Relaxed surfaces of Ag2CdGeSe3S (Cm)

Miller indices refer to the conventional cell with roughly a = 8.1 Å, b = 8.1 Å, c = 7.2 Å, beta = 123.8°. A slab's termination, or an adsorbate's site, needn't be the most stable one. Unless it was free, the lattice is the bulk crystal's, which may come from another functional.

A (11-2) slab (12 Ag, 6 Cd, 6 Ge, 6 S and 18 Se atoms), relaxed in r2SCAN+rVV10 with the first 16 atoms held:
48
Lattice="5.7336 0 0 2.7851 10.4918 0 0 0 33.5261" pbc="T T F"
Ag 4.243 5.768 13.717
S 5.665 3.821 14.304
Cd 4.117 1.798 14.472
Se 2.762 10.214 14.786
Ag 6.876 8.285 15.456
Se 2.49 6.046 15.645
Ge 1.194 4.13 16.107
Se 2.566 2.275 16.55
Ag 4.167 10.485 16.976
S 5.589 8.538 17.562
Cd 4.041 6.515 17.731
Se 5.635 4.439 18.045
Ag 4.015 2.51 18.715
Se 5.363 0.271 18.904
Ge 6.851 8.847 19.366
Se 2.491 6.992 19.809
Se 2.871 0.602 7.566
S 3.17 4.816 7.629
Ag 7.135 6.293 8.099
Cd 1.821 2.765 8.389
Se 5.212 7.373 9.167
Ag 4.131 10.168 9.254
Ge 4.214 5.225 9.564
Ag 3.963 0.959 9.89
Se 5.473 3.238 9.984
S 2.655 9.706 11.065
Cd 6.984 7.558 11.178
Se 2.814 5.431 11.489
Ag 1.184 3.439 12.178
Se 2.673 1.289 12.298
Ge 4.047 9.937 12.818
Se 5.412 8.046 13.277
Ag 1.453 4.622 20.134
S 2.762 2.689 20.892
Cd 1.172 0.655 21.046
Se 5.503 9.018 21.335
Se 5.416 4.949 22.11
Ag 3.824 6.99 22.061
Ge 4.053 3.094 22.693
Se 5.248 1.073 23.086
Ag 6.355 9.581 23.777
S 2.593 7.786 24.054
Cd 7.021 5.443 24.23
Ag 1.562 1.342 24.578
Se 2.966 3.491 24.741
Ge 4.411 7.889 25.286
Se 5.168 9.901 26.061
Se 5.339 6.044 26.19
